Relaxed structures: amorphous Zn0.8Si0.2O1.2 on 4H-SiC

The learned potential PET-MAD made the insulator by melting and quenching. DFT then relaxed each cell, the stacks only partly.

A periodic stack with two interfaces, and hydrogen caps where the channel is cut (C120H24O78Si131Zn44), relaxed in r2SCAN:
397
Lattice="9.2284 5.328 0 -9.2284 5.328 0 0 0 46.7647" pbc="T T T"
Si -1.537 2.655 0.001
Si -6.112 5.334 0.027
Si 0.022 5.336 0.039
Si 3.081 5.3 0.003
Si 6.148 5.352 0.003
Si -1.552 8.009 0.003
Si 1.556 7.994 0
Si 4.583 7.971 0.025
Si -9.164 5.34 0.053
C -3.083 1.789 0.628
C 0.004 1.785 0.639
C 3.072 1.793 0.608
C -4.58 4.433 0.604
C -1.518 4.435 0.624
C 1.545 4.429 0.634
C 4.627 4.438 0.621
C 7.705 4.456 0.611
C -3.081 7.096 0.574
C -0.007 7.124 0.613
C 3.064 7.08 0.642
C -7.649 4.432 0.652
Si -3.078 1.779 2.517
Si 0.002 1.781 2.522
Si 3.073 1.782 2.507
Si -7.682 4.435 2.525
Si -4.605 4.437 2.506
Si -1.537 4.437 2.513
Si 1.54 4.434 2.52
Si 4.616 4.439 2.51
Si 7.692 4.442 2.512
Si -3.079 7.101 2.496
Si -0.002 7.109 2.513
Si 3.073 7.098 2.521
C -1.538 0.888 3.142
C 1.538 0.888 3.142
C -6.152 3.552 3.142
C -3.076 3.552 3.142
C 0 3.552 3.142
C 3.076 3.552 3.142
C 6.152 3.552 3.142
C -4.614 6.216 3.142
C -1.538 6.216 3.142
C 1.538 6.216 3.142
C 4.614 6.216 3.142
C 0 8.88 3.142
Si -1.538 0.888 5.036
Si 1.538 0.888 5.036
Si -6.152 3.552 5.036
Si -3.076 3.552 5.036
Si 0 3.552 5.036
Si 3.076 3.552 5.036
Si 6.152 3.552 5.036
Si -4.614 6.216 5.036
Si -1.538 6.216 5.036
Si 1.538 6.216 5.036
Si 4.614 6.216 5.036
Si 0 8.88 5.036
C -3.076 1.776 5.666
C 0 1.776 5.666
C 3.076 1.776 5.666
C -7.69 4.44 5.666
C -4.614 4.44 5.666
C -1.538 4.44 5.666
C 1.538 4.44 5.666
C 4.614 4.44 5.666
C 7.69 4.44 5.666
C -3.076 7.104 5.666
C 0 7.104 5.666
C 3.076 7.104 5.666
Si -3.076 1.776 7.554
Si 0 1.776 7.554
Si 3.076 1.776 7.554
Si -7.69 4.44 7.554
Si -4.614 4.44 7.554
Si -1.538 4.44 7.554
Si 1.538 4.44 7.554
Si 4.614 4.44 7.554
Si 7.69 4.44 7.554
Si -3.076 7.104 7.554
Si 0 7.104 7.554
Si 3.076 7.104 7.554
C 0 0 8.178
C -4.614 2.664 8.178
C -1.538 2.664 8.178
C 1.538 2.664 8.178
C 4.614 2.664 8.178
C -6.152 5.328 8.178
C -3.076 5.328 8.178
C 0 5.328 8.178
C 3.076 5.328 8.178
C 6.152 5.328 8.178
C -1.538 7.992 8.178
C 1.538 7.992 8.178
Si 0 0 10.071
Si -4.614 2.664 10.071
Si -1.538 2.664 10.071
Si 1.538 2.664 10.071
Si 4.614 2.664 10.071
Si -6.152 5.328 10.071
Si -3.076 5.328 10.071
Si 0 5.328 10.071
Si 3.076 5.328 10.071
Si 6.152 5.328 10.071
Si -1.538 7.992 10.071
Si 1.538 7.992 10.071
C -3.076 1.776 10.702
C 0 1.776 10.702
C 3.076 1.776 10.702
C -7.69 4.44 10.702
C -4.614 4.44 10.702
C -1.538 4.44 10.702
C 1.538 4.44 10.702
C 4.614 4.44 10.702
C 7.69 4.44 10.702
C -3.076 7.104 10.702
C 0 7.104 10.702
C 3.076 7.104 10.702
H -3.076 1.776 11.772
H 0 1.776 11.772
H 3.076 1.776 11.772
H -7.69 4.44 11.772
H -4.614 4.44 11.772
H -1.538 4.44 11.772
H 1.538 4.44 11.772
H 4.614 4.44 11.772
H 7.69 4.44 11.772
H -3.076 7.104 11.772
H 0 7.104 11.772
H 3.076 7.104 11.772
H -3.076 1.776 15.632
H 0 1.776 15.632
H 3.076 1.776 15.632
H -7.69 4.44 15.632
H -4.614 4.44 15.632
H -1.538 4.44 15.632
H 1.538 4.44 15.632
H 4.614 4.44 15.632
H 7.69 4.44 15.632
H -3.076 7.104 15.632
H 0 7.104 15.632
H 3.076 7.104 15.632
C -3.076 1.776 16.702
C 0 1.776 16.702
C 3.076 1.776 16.702
C -7.69 4.44 16.702
C -4.614 4.44 16.702
C -1.538 4.44 16.702
C 1.538 4.44 16.702
C 4.614 4.44 16.702
C 7.69 4.44 16.702
C -3.076 7.104 16.702
C 0 7.104 16.702
C 3.076 7.104 16.702
Si 0 0 17.333
Si -4.614 2.664 17.333
Si -1.538 2.664 17.333
Si 1.538 2.664 17.333
Si 4.614 2.664 17.333
Si -6.152 5.328 17.333
Si -3.076 5.328 17.333
Si 0 5.328 17.333
Si 3.076 5.328 17.333
Si 6.152 5.328 17.333
Si -1.538 7.992 17.333
Si 1.538 7.992 17.333
C 0 0 19.227
C -4.614 2.664 19.227
C -1.538 2.664 19.227
C 1.538 2.664 19.227
C 4.614 2.664 19.227
C -6.152 5.328 19.227
C -3.076 5.328 19.227
C 0 5.328 19.227
C 3.076 5.328 19.227
C 6.152 5.328 19.227
C -1.538 7.992 19.227
C 1.538 7.992 19.227
Si -3.076 1.776 19.85
Si 0 1.776 19.85
Si 3.076 1.776 19.85
Si -7.69 4.44 19.85
Si -4.614 4.44 19.85
Si -1.538 4.44 19.85
Si 1.538 4.44 19.85
Si 4.614 4.44 19.85
Si 7.69 4.44 19.85
Si -3.076 7.104 19.85
Si 0 7.104 19.85
Si 3.076 7.104 19.85
C -3.076 1.776 21.738
C 0 1.776 21.738
C 3.076 1.776 21.738
C -7.69 4.44 21.738
C -4.614 4.44 21.738
C -1.538 4.44 21.738
C 1.538 4.44 21.738
C 4.614 4.44 21.738
C 7.69 4.44 21.738
C -3.076 7.104 21.738
C 0 7.104 21.738
C 3.076 7.104 21.738
Si -1.538 0.888 22.369
Si 1.538 0.888 22.369
Si -6.152 3.552 22.369
Si -3.076 3.552 22.369
Si 0 3.552 22.369
Si 3.076 3.552 22.369
Si 6.152 3.552 22.369
Si -4.614 6.216 22.369
Si -1.538 6.216 22.369
Si 1.538 6.216 22.369
Si 4.614 6.216 22.369
Si 0 8.88 22.369
C -1.538 0.888 24.262
C 1.538 0.888 24.262
C -6.152 3.552 24.262
C -3.076 3.552 24.262
C 0 3.552 24.262
C 3.076 3.552 24.262
C 6.152 3.552 24.262
C -4.614 6.216 24.262
C -1.538 6.216 24.262
C 1.538 6.216 24.262
C 4.614 6.216 24.262
C 0 8.88 24.262
Si -3.074 1.779 24.887
Si 0.001 1.771 24.898
Si -4.614 4.439 24.9
Si -1.54 4.439 24.885
Si 1.532 4.439 24.894
Si 4.61 4.438 24.902
Si 7.694 4.444 24.9
Si -6.153 7.099 24.901
Si -3.078 7.106 24.898
Si -0.002 7.103 24.898
Si 3.074 7.1 24.854
Si 1.533 9.763 24.904
C 3.07 7.088 26.705
C -3.08 1.789 26.777
C 0.002 1.765 26.779
C -4.621 4.433 26.803
C -1.55 4.436 26.756
C 1.516 4.436 26.782
C 4.594 4.441 26.817
C 7.689 4.456 26.783
C -6.162 7.086 26.799
C -3.087 7.112 26.796
C -0.011 7.099 26.799
C 1.522 9.743 26.807
Si 4.585 7.968 27.346
Si -1.523 2.671 27.378
Si 1.525 2.661 27.406
Si 4.591 2.655 27.404
Si -6.182 5.296 27.431
Si -3.064 5.324 27.409
Si -0.035 5.307 27.429
Si 3.03 5.336 27.376
Si 6.154 5.349 27.398
Si -1.547 8.018 27.404
Si 1.557 7.953 27.36
Si 0.001 0.003 27.472
O -1.474 2.701 29.017
O 1.533 2.698 29.034
O 6.171 5.399 29.026
O 2.916 5.498 29.037
O 1.722 7.729 29.025
O 4.407 7.776 28.989
O 0.094 0.071 29.1
O 4.573 2.645 29.103
O -6.165 5.263 29.063
O -0.164 5.32 29.057
O -3.022 5.361 29.052
O -1.533 8.096 29.05
Si 3.203 6.986 29.822
Zn -0.066 7.072 29.832
Zn -4.571 6.061 29.897
Zn 6.044 3.682 29.953
Zn -2.838 1.724 30.139
Zn -1.69 4.322 30.165
Zn 0.221 1.941 30.316
Zn 2.888 3.246 30.289
Zn -0.733 10.049 30.688
Zn -6.785 4.522 30.76
O 4.278 6.103 30.908
O -3.272 3.419 31.191
O 2.803 7.934 31.182
O -1.31 1.264 31.328
O 6.959 4.042 31.591
O -5.344 5.728 31.625
O 1.609 2.565 31.686
O -0.133 7.12 31.727
O 4.278 3.583 31.778
O -0.718 4.533 31.898
O 0.853 10.019 31.888
Si 4.015 5.125 32.237
Zn 4.694 7.704 32.222
Zn -3.755 4.867 32.45
Si -0.943 5.985 32.584
Zn 1.617 7.106 32.648
O 2.463 5.336 32.709
O -2.536 6.359 32.659
Zn -6.363 6.898 32.763
Zn -3.097 8.225 32.812
Zn 7.104 5.824 32.867
Zn 0.96 3.91 32.956
O 5.104 5.817 33.235
Si 0.679 9.892 33.508
O -4.608 3.621 33.686
O -0.15 5.892 33.987
O 1.315 8.444 34.006
O -0.814 10.168 34.045
O -7.385 5.573 34.176
O 3.48 2.427 34.421
Zn -6.237 3.946 34.623
O -3.272 8.697 34.708
O 0.681 3.185 34.785
O -2.353 1.517 35.037
Zn -1.072 2.892 35.133
Zn -3.803 2.721 35.259
Zn 1.857 1.85 35.439
Zn 6.722 4.987 35.404
Si -4.481 7.857 35.402
O -3.962 6.327 35.633
O -2.427 4.157 35.759
Zn -0.044 6.106 35.775
O 3.775 8.389 36.189
Si -2.902 5.482 36.554
O 4.271 3.266 36.772
O -1.62 6.37 36.957
O -6.79 6.399 37.131
Zn 2.732 7.162 37.241
O 1.028 6.234 37.288
Zn -5.622 4.702 37.382
O 6.086 4.953 37.409
O -3.802 5.085 37.856
Si 4.633 4.341 37.95
O 3.499 5.497 38.1
O 2.196 8.94 38.117
Zn 7.577 4.94 38.545
O -0.46 8.757 38.5
Si 1.899 1.474 38.618
Zn 1.598 4.911 38.622
Zn -0.605 6.782 38.606
O 0.61 0.402 38.846
O 1.564 3.022 38.91
Si 0.936 9.416 38.968
O 4.648 3.534 39.392
Zn -3.531 5.353 39.75
O -6.231 6.428 39.782
O -2.172 6.648 40.022
O 0.623 5.949 40.061
O 6.965 4.97 40.3
O -4.659 4.039 40.408
Zn -3.054 8.303 40.487
O 1.322 9.062 40.506
Zn 3.079 3.001 40.599
Zn -6.253 4.907 41.009
Zn 1.672 7.059 41.216
Zn -0.938 6.032 41.464
Zn -4.341 2.61 41.563
Si 6.769 5.204 41.87
O 2.477 3.281 42.311
O 5.954 3.84 42.306
O 6.037 6.583 42.303
Zn 0.49 9.37 42.264
O 3.131 7.435 42.374
O 0.044 7.458 42.447
O 8.217 5.182 42.634
O -3.148 6.38 42.689
O -7.077 4.983 42.768
O -1.276 4.622 42.883
O -3.807 3.812 43.151
Si -2.775 5.024 43.461
Zn -5.649 4.057 43.849
Zn -3.261 7.906 43.802
Zn 3.14 3.585 43.989
Zn 2.972 6.81 44.142
Zn -3.12 1.938 44.168
Zn -0.136 3.689 44.19
Zn -7.548 6.222 44.172
Zn -0.008 7.064 44.281
Zn 7.823 4.686 44.442
O -1.546 2.645 45.115
O 1.452 2.684 45.056
O 4.56 2.735 45.085
O 3.066 5.214 45.121
O -2.892 5.306 45.081
O 6.199 5.436 45.125
O 1.581 7.929 45.116
O 4.462 7.863 45.144
O -1.566 8.093 45.075
O -9.039 5.365 45.19
O -6.05 5.394 45.177
O 0.085 5.369 45.17
Si 4.607 2.674 46.726
Si -3.034 5.309 46.72
Si 1.523 2.667 46.756

A periodic stack with two interfaces, and hydrogen caps where the channel is cut (C120H24O78Si131Zn44), relaxed in r2SCAN:
397
Lattice="9.2284 5.328 0 -9.2284 5.328 0 0 0 45.8004" pbc="T T T"
Si -6.127 5.336 0.023
Si 3.095 5.272 0.044
Si -4.573 8.003 0.03
Si -1.524 8.013 0.033
Si 1.563 7.973 0.01
Si 0.027 5.337 0.062
C -3.064 1.794 0.579
C -0.019 1.773 0.567
C 3.08 1.795 0.598
C -7.673 4.433 0.597
C -4.592 4.443 0.605
C -1.535 4.446 0.597
C 4.659 4.44 0.637
C 7.696 4.453 0.638
C -3.057 7.099 0.63
C 0.022 7.122 0.647
C 3.083 7.083 0.621
C 1.543 4.418 0.657
Si -3.07 1.779 2.491
Si -0.01 1.777 2.489
Si 3.076 1.782 2.508
Si -4.606 4.44 2.506
Si -1.542 4.436 2.501
Si 1.539 4.431 2.528
Si 4.628 4.439 2.517
Si 7.688 4.444 2.514
Si -3.072 7.1 2.517
Si 0.006 7.11 2.526
Si 3.076 7.101 2.516
Si 1.538 9.764 2.508
C -1.538 0.888 3.142
C 1.538 0.888 3.142
C -6.152 3.552 3.142
C -3.076 3.552 3.142
C 0 3.552 3.142
C 3.076 3.552 3.142
C 6.152 3.552 3.142
C -4.614 6.216 3.142
C -1.538 6.216 3.142
C 1.538 6.216 3.142
C 4.614 6.216 3.142
C 0 8.88 3.142
Si -1.538 0.888 5.036
Si 1.538 0.888 5.036
Si -6.152 3.552 5.036
Si -3.076 3.552 5.036
Si 0 3.552 5.036
Si 3.076 3.552 5.036
Si 6.152 3.552 5.036
Si -4.614 6.216 5.036
Si -1.538 6.216 5.036
Si 1.538 6.216 5.036
Si 4.614 6.216 5.036
Si 0 8.88 5.036
C -3.076 1.776 5.666
C 0 1.776 5.666
C 3.076 1.776 5.666
C -7.69 4.44 5.666
C -4.614 4.44 5.666
C -1.538 4.44 5.666
C 1.538 4.44 5.666
C 4.614 4.44 5.666
C 7.69 4.44 5.666
C -3.076 7.104 5.666
C 0 7.104 5.666
C 3.076 7.104 5.666
Si -3.076 1.776 7.554
Si 0 1.776 7.554
Si 3.076 1.776 7.554
Si -7.69 4.44 7.554
Si -4.614 4.44 7.554
Si -1.538 4.44 7.554
Si 1.538 4.44 7.554
Si 4.614 4.44 7.554
Si 7.69 4.44 7.554
Si -3.076 7.104 7.554
Si 0 7.104 7.554
Si 3.076 7.104 7.554
C 0 0 8.178
C -4.614 2.664 8.178
C -1.538 2.664 8.178
C 1.538 2.664 8.178
C 4.614 2.664 8.178
C -6.152 5.328 8.178
C -3.076 5.328 8.178
C 0 5.328 8.178
C 3.076 5.328 8.178
C 6.152 5.328 8.178
C -1.538 7.992 8.178
C 1.538 7.992 8.178
Si 0 0 10.071
Si -4.614 2.664 10.071
Si -1.538 2.664 10.071
Si 1.538 2.664 10.071
Si 4.614 2.664 10.071
Si -6.152 5.328 10.071
Si -3.076 5.328 10.071
Si 0 5.328 10.071
Si 3.076 5.328 10.071
Si 6.152 5.328 10.071
Si -1.538 7.992 10.071
Si 1.538 7.992 10.071
C -3.076 1.776 10.702
C 0 1.776 10.702
C 3.076 1.776 10.702
C -7.69 4.44 10.702
C -4.614 4.44 10.702
C -1.538 4.44 10.702
C 1.538 4.44 10.702
C 4.614 4.44 10.702
C 7.69 4.44 10.702
C -3.076 7.104 10.702
C 0 7.104 10.702
C 3.076 7.104 10.702
H -3.076 1.776 11.772
H 0 1.776 11.772
H 3.076 1.776 11.772
H -7.69 4.44 11.772
H -4.614 4.44 11.772
H -1.538 4.44 11.772
H 1.538 4.44 11.772
H 4.614 4.44 11.772
H 7.69 4.44 11.772
H -3.076 7.104 11.772
H 0 7.104 11.772
H 3.076 7.104 11.772
H -3.076 1.776 15.632
H 0 1.776 15.632
H 3.076 1.776 15.632
H -7.69 4.44 15.632
H -4.614 4.44 15.632
H -1.538 4.44 15.632
H 1.538 4.44 15.632
H 4.614 4.44 15.632
H 7.69 4.44 15.632
H -3.076 7.104 15.632
H 0 7.104 15.632
H 3.076 7.104 15.632
C -3.076 1.776 16.702
C 0 1.776 16.702
C 3.076 1.776 16.702
C -7.69 4.44 16.702
C -4.614 4.44 16.702
C -1.538 4.44 16.702
C 1.538 4.44 16.702
C 4.614 4.44 16.702
C 7.69 4.44 16.702
C -3.076 7.104 16.702
C 0 7.104 16.702
C 3.076 7.104 16.702
Si 0 0 17.333
Si -4.614 2.664 17.333
Si -1.538 2.664 17.333
Si 1.538 2.664 17.333
Si 4.614 2.664 17.333
Si -6.152 5.328 17.333
Si -3.076 5.328 17.333
Si 0 5.328 17.333
Si 3.076 5.328 17.333
Si 6.152 5.328 17.333
Si -1.538 7.992 17.333
Si 1.538 7.992 17.333
C 0 0 19.227
C -4.614 2.664 19.227
C -1.538 2.664 19.227
C 1.538 2.664 19.227
C 4.614 2.664 19.227
C -6.152 5.328 19.227
C -3.076 5.328 19.227
C 0 5.328 19.227
C 3.076 5.328 19.227
C 6.152 5.328 19.227
C -1.538 7.992 19.227
C 1.538 7.992 19.227
Si -3.076 1.776 19.85
Si 0 1.776 19.85
Si 3.076 1.776 19.85
Si -7.69 4.44 19.85
Si -4.614 4.44 19.85
Si -1.538 4.44 19.85
Si 1.538 4.44 19.85
Si 4.614 4.44 19.85
Si 7.69 4.44 19.85
Si -3.076 7.104 19.85
Si 0 7.104 19.85
Si 3.076 7.104 19.85
C -3.076 1.776 21.738
C 0 1.776 21.738
C 3.076 1.776 21.738
C -7.69 4.44 21.738
C -4.614 4.44 21.738
C -1.538 4.44 21.738
C 1.538 4.44 21.738
C 4.614 4.44 21.738
C 7.69 4.44 21.738
C -3.076 7.104 21.738
C 0 7.104 21.738
C 3.076 7.104 21.738
Si -1.538 0.888 22.369
Si 1.538 0.888 22.369
Si -6.152 3.552 22.369
Si -3.076 3.552 22.369
Si 0 3.552 22.369
Si 3.076 3.552 22.369
Si 6.152 3.552 22.369
Si -4.614 6.216 22.369
Si -1.538 6.216 22.369
Si 1.538 6.216 22.369
Si 4.614 6.216 22.369
Si 0 8.88 22.369
C -1.538 0.888 24.262
C 1.538 0.888 24.262
C -6.152 3.552 24.262
C -3.076 3.552 24.262
C 0 3.552 24.262
C 3.076 3.552 24.262
C 6.152 3.552 24.262
C -4.614 6.216 24.262
C -1.538 6.216 24.262
C 1.538 6.216 24.262
C 4.614 6.216 24.262
C 0 8.88 24.262
Si -3.078 1.78 24.895
Si -0.004 1.777 24.91
Si 3.068 1.777 24.904
Si -7.686 4.439 24.884
Si -4.62 4.423 24.917
Si -1.538 4.441 24.901
Si 1.532 4.438 24.906
Si 4.607 4.442 24.892
Si -3.078 7.104 24.886
Si 0.002 7.106 24.894
Si 3.077 7.1 24.896
Si -1.536 9.764 24.873
C -1.535 9.761 26.743
C -0.021 1.769 26.837
C 3.049 1.782 26.805
C -7.679 4.442 26.757
C -4.637 4.39 26.844
C -1.552 4.448 26.794
C 1.505 4.432 26.807
C 4.593 4.45 26.785
C -3.094 7.105 26.766
C 0.002 7.117 26.772
C 3.066 7.087 26.784
C 6.149 7.103 26.786
Si 6.162 5.319 27.348
Si -1.565 2.688 27.449
Si 1.507 2.67 27.448
Si 4.596 2.673 27.376
Si -6.17 5.333 27.447
Si -3.105 5.327 27.38
Si 3.035 5.324 27.421
Si -0.028 5.356 27.439
Si -1.539 7.996 27.383
Si 1.543 8.008 27.4
Si 0.01 10.616 27.351
Si 4.6 7.902 27.464
O 4.585 2.713 29.021
O 6.217 5.315 28.973
O -3.147 5.388 29.019
O -1.554 8.041 29.017
O 1.644 8.062 29.028
O 0.074 10.491 28.988
O 1.458 2.743 29.115
O -1.646 2.754 29.097
O -6.186 5.392 29.077
O 2.936 5.367 29.073
O -0.078 5.487 29.065
O 4.609 7.66 29.171
Zn -1.708 6.414 29.997
Zn 1.409 6.4 29.99
Zn -1.935 1.165 30.086
Zn 6.297 3.693 30.112
Zn -6.295 3.771 30.248
Zn 3.602 3.93 30.22
Zn -4.687 6.352 30.165
Zn -3.002 3.86 30.333
Si 4.553 6.714 30.619
Si 0.226 10.314 30.568
Si 1.27 2.534 30.707
O 0.564 1.152 31.093
O 7.893 4.804 31.064
O 4.751 5.173 31.106
O -4.709 4.621 31.177
O -3.292 2.044 31.334
O 3.185 7.267 31.317
O -3.33 7.506 31.272
O 2.752 2.594 31.386
O -1.818 5.072 31.405
O 1.193 9.335 31.401
O 0.369 3.607 31.496
O 0.618 6.187 31.845
Si -0.369 4.92 32.05
Zn 7.877 4.668 32.94
Zn 2.307 6.473 32.908
Zn -4.483 5.061 32.964
Zn -3.299 7.794 33.12
Zn 1.722 9.559 33.238
Zn -3.022 1.776 33.278
O -1.193 1.191 33.417
Zn 2.759 2.403 33.39
O -6.204 5.663 33.637
O -0.726 4.735 33.689
O 2.531 4.823 33.837
O -3.206 3.6 33.951
O -1.831 8.65 34.027
O -3.11 6.056 34.221
O 2.316 7.975 34.31
O 4.411 2.805 34.393
O 1.011 2.404 34.46
Si -2.182 4.745 34.52
Si -0.163 1.3 34.688
Zn 0.961 4.331 34.837
O -8.718 5.1 34.807
O 5.117 6.462 34.869
Zn 4.103 4.705 34.956
Zn 4.212 8.204 34.98
Zn -6.801 5.315 35.512
Zn -4.367 6.688 35.66
Zn -1.333 9.007 35.776
O -1.072 1.607 35.989
O -5.084 4.509 36.032
Zn 1.52 7.37 36.037
O -1.763 4.703 36.07
O 0.952 5.501 36.36
Zn 6.291 6.471 36.531
O 6.486 4.536 36.873
O -0.226 7.988 36.919
O 3.866 4.387 36.977
O -6.78 6.528 36.96
Zn -0.778 6.059 37.228
Zn -1.242 3.173 37.257
O -3.93 7.505 37.413
O 2.792 7.571 37.54
Si 5.238 3.817 37.649
Zn 1.995 4.425 37.628
Zn -4.785 3.476 37.704
O 0.61 2.976 37.816
O -3.016 2.601 37.888
Si 1.379 1.573 38.121
Zn -5.214 6.518 38.498
Zn -0.024 9.088 38.592
O 0.481 0.316 38.692
O -1.332 5.386 38.942
O -4.585 4.863 39.135
Si 2.427 7.037 39.064
O 5.339 4.154 39.257
O 2.315 5.41 39.266
O 2.405 1.871 39.381
Zn -2.739 4.297 39.572
O 0.997 7.65 39.554
O 3.707 7.602 39.895
O -1.451 8.668 39.913
Zn -0.735 6.772 40.16
Si 6.449 4.054 40.503
Zn -7.919 5.966 40.558
Zn -5.37 4.042 40.734
Zn 5.237 6.774 40.797
Zn 2.546 4.546 40.99
O 6.743 5.572 41.103
O -3.452 3.419 41.275
O -6.922 4.683 41.535
O -3.463 8.53 41.721
O 3.873 5.72 41.834
O 2.724 2.645 41.914
O 0.69 4.106 41.865
O 0.258 1.483 41.992
O -1.205 6.346 41.988
Si 1.193 2.716 42.509
Zn -0.918 4.575 42.854
Zn 7.801 6.07 42.951
Zn -2.764 7.202 42.981
Zn 4.8 4.454 43.091
Zn -3.356 3.608 43.185
Zn -7.672 4.526 43.248
Zn -5.693 6.878 43.201
Zn 3.19 6.823 43.275
Zn -0.001 7.123 43.321
O -1.607 2.787 44.004
O 1.441 2.631 44.133
O -3.06 5.377 44.07
O 6.246 5.385 44.102
O 1.615 7.942 44.077
O 4.508 7.99 44.143
O -0.013 10.528 44.137
O 3.159 5.163 44.24
O -6.138 5.351 44.178
O -4.47 7.996 44.167
O -1.484 8.014 44.209
O 0.096 5.41 44.255
Si -1.544 2.695 45.704
Si 6.185 5.345 45.748
Si 1.514 2.668 45.783
Si -3.059 5.348 45.751
Si 4.605 7.986 45.794
Si -0.006 10.632 45.775
